Relaxed structures: In0.125Al0.375Ga0.5N/Al0.125Ga0.875N on GaN(0001)

Each layer is strained to the substrate's lattice, and an alloy is one quasirandom cell.

A superlattice of the two layers (Al12Ga34In2N48), relaxed in r2SCAN:
96
Lattice="6.364 0 0 -3.182 5.5114 0 0 0 31.0351" pbc="T T T"
N -0.035 3.65 0.634
N 1.555 0.901 0.692
N 4.817 0.944 0.655
N 3.223 3.698 0.661
Al 0 1.844 1.277
Ga 3.191 1.842 1.264
Al -1.585 4.589 1.271
Ga 1.593 4.594 1.253
N -0.007 1.837 3.185
N 3.198 1.845 3.203
N -1.594 4.588 3.182
N 1.603 4.601 3.196
Ga 1.607 0.927 3.814
Ga 0.017 3.684 3.82
Ga 4.764 0.912 3.864
Ga 3.172 3.67 3.861
N 1.732 1 5.738
N 0.142 3.756 5.742
N 4.655 0.849 5.837
N 3.063 3.606 5.835
In 0.008 1.841 6.519
Al 3.186 1.84 6.479
In -1.584 4.598 6.519
Al 1.596 4.595 6.482
N 3.219 1.859 8.439
N 1.629 4.614 8.441
N -0.026 1.822 8.645
N -1.618 4.577 8.645
Al 4.758 0.91 9.121
Al 3.167 3.665 9.123
Ga 1.616 0.932 9.185
Ga 0.024 3.689 9.185
N 4.788 0.928 11.026
N 3.198 3.683 11.029
N 1.562 0.901 11.134
N -0.03 3.657 11.134
Al -0.014 1.829 11.674
Ga 3.185 1.837 11.703
Al -1.604 4.585 11.679
Ga 1.593 4.595 11.701
N -0.013 1.828 13.573
N -1.602 4.587 13.583
N 1.587 4.593 13.649
N 3.18 1.833 13.653
Ga -0.015 3.661 14.247
Ga 1.571 0.911 14.253
Ga 4.779 0.92 14.28
Ga 3.183 3.676 14.271
N 1.543 0.932 16.222
N 4.806 0.934 16.237
N -0.01 3.627 16.212
N 3.178 3.675 16.218
Al -0.006 1.837 16.846
Ga 3.172 1.83 16.835
Ga 1.577 4.585 16.847
Ga -1.591 4.588 16.851
N 3.175 1.834 18.785
N -0.004 1.878 18.751
N -1.56 4.571 18.81
N 1.549 4.569 18.807
Ga 1.579 0.92 19.411
Ga 4.774 0.919 19.407
Al -0.005 3.665 19.409
Ga 3.176 3.673 19.42
N -0.004 3.668 21.311
N 1.585 0.918 21.367
N 4.77 0.917 21.364
N 3.178 3.671 21.375
Ga -0.005 1.841 21.997
Ga 3.178 1.832 22.008
Ga -1.587 4.588 21.994
Ga 1.579 4.588 21.994
N -0.003 1.837 23.951
N 3.18 1.832 23.968
N -1.589 4.592 23.956
N 1.584 4.592 23.957
Ga 1.584 0.918 24.602
Ga 4.775 0.917 24.606
Ga -0.002 3.67 24.603
Ga 3.179 3.676 24.592
N 3.181 3.678 26.549
N 1.552 0.937 26.567
N 4.81 0.936 26.573
N 0 3.633 26.56
Al 0.001 1.842 27.182
Ga 3.179 1.835 27.177
Ga -1.586 4.593 27.185
Ga 1.585 4.59 27.192
N 3.179 1.836 29.128
N 0.006 1.884 29.085
N -1.549 4.577 29.143
N 1.553 4.572 29.153
Ga 4.786 0.927 29.742
Ga 1.581 0.922 29.76
Al -0.003 3.666 29.756
Ga 3.189 3.679 29.751

A superlattice of the two layers (Al11Ga33In4N48), relaxed in r2SCAN:
96
Lattice="6.364 0 0 -3.182 5.5114 0 0 0 31.0351" pbc="T T T"
N 3.199 1.846 0.611
N 1.605 4.601 0.604
N -0.006 1.837 0.654
N -1.594 4.588 0.651
Ga 1.616 0.932 1.24
Ga 0.025 3.689 1.247
Ga 4.756 0.908 1.282
Ga 3.165 3.666 1.28
N 4.654 0.849 3.246
N 1.74 1.004 3.153
N 3.062 3.606 3.244
N 0.149 3.76 3.157
In 0.011 1.842 3.914
Al 3.19 1.842 3.887
In -1.582 4.599 3.914
Al 1.6 4.598 3.89
N 3.22 1.859 5.831
N 1.63 4.615 5.832
N -0.023 1.823 6.032
N -1.614 4.579 6.032
Al 4.761 0.912 6.498
Al 3.17 3.667 6.499
Ga 1.616 0.933 6.57
Ga 0.024 3.688 6.57
N 4.79 0.929 8.389
N 3.2 3.684 8.389
N 1.56 0.9 8.513
N -0.031 3.656 8.513
Al -0.02 1.825 9.049
Al -1.611 4.581 9.049
Ga 1.6 4.598 9.05
Ga 3.191 1.842 9.052
N -0.027 1.821 10.948
N -1.619 4.577 10.948
N 3.19 1.841 10.98
N 1.599 4.597 10.976
Ga 1.589 0.917 11.568
Ga 4.753 0.905 11.637
Ga -0.001 3.674 11.564
Ga 3.161 3.663 11.637
N 1.715 0.99 13.484
N 0.126 3.747 13.476
N 4.647 0.843 13.598
N 3.053 3.603 13.598
Al 3.171 1.831 14.211
Al 1.576 4.584 14.221
In 0 1.84 14.271
In -1.589 4.591 14.272
N 3.171 1.831 16.138
N 1.541 4.563 16.163
N -0.004 1.877 16.397
N -1.559 4.569 16.396
Ga 1.608 0.928 16.921
Ga 4.743 0.901 16.863
Al 0.014 3.682 16.922
Ga 3.152 3.657 16.865
N 4.758 0.911 18.818
N 0.013 3.682 18.803
N 3.168 3.665 18.822
N 1.601 0.924 18.856
Ga -0.006 1.841 19.44
Ga -1.589 4.586 19.444
Ga 3.184 1.837 19.481
Ga 1.588 4.592 19.47
N -0.004 1.837 21.389
N 3.184 1.836 21.425
N -1.59 4.591 21.399
N 1.59 4.595 21.414
Ga 1.583 0.918 22.035
Ga 4.78 0.92 22.047
Ga -0.002 3.669 22.036
Ga 3.184 3.678 22.039
N 1.553 0.938 23.992
N 4.813 0.938 24
N 0.001 3.633 23.985
N 3.184 3.679 23.981
Al 0.003 1.842 24.603
Ga 3.181 1.835 24.594
Ga -1.583 4.594 24.607
Ga 1.586 4.592 24.608
N 3.183 1.838 26.534
N 0.005 1.883 26.498
N -1.55 4.577 26.555
N 1.557 4.575 26.557
Ga 4.786 0.926 27.144
Ga 1.585 0.924 27.155
Al 0.002 3.669 27.152
Ga 3.187 3.679 27.153
N 0.002 3.672 29.048
N 1.59 0.921 29.104
N 4.783 0.925 29.086
N 3.189 3.679 29.092
Ga -0.001 1.844 29.733
Ga 3.192 1.842 29.709
Ga -1.585 4.589 29.727
Ga 1.594 4.596 29.699
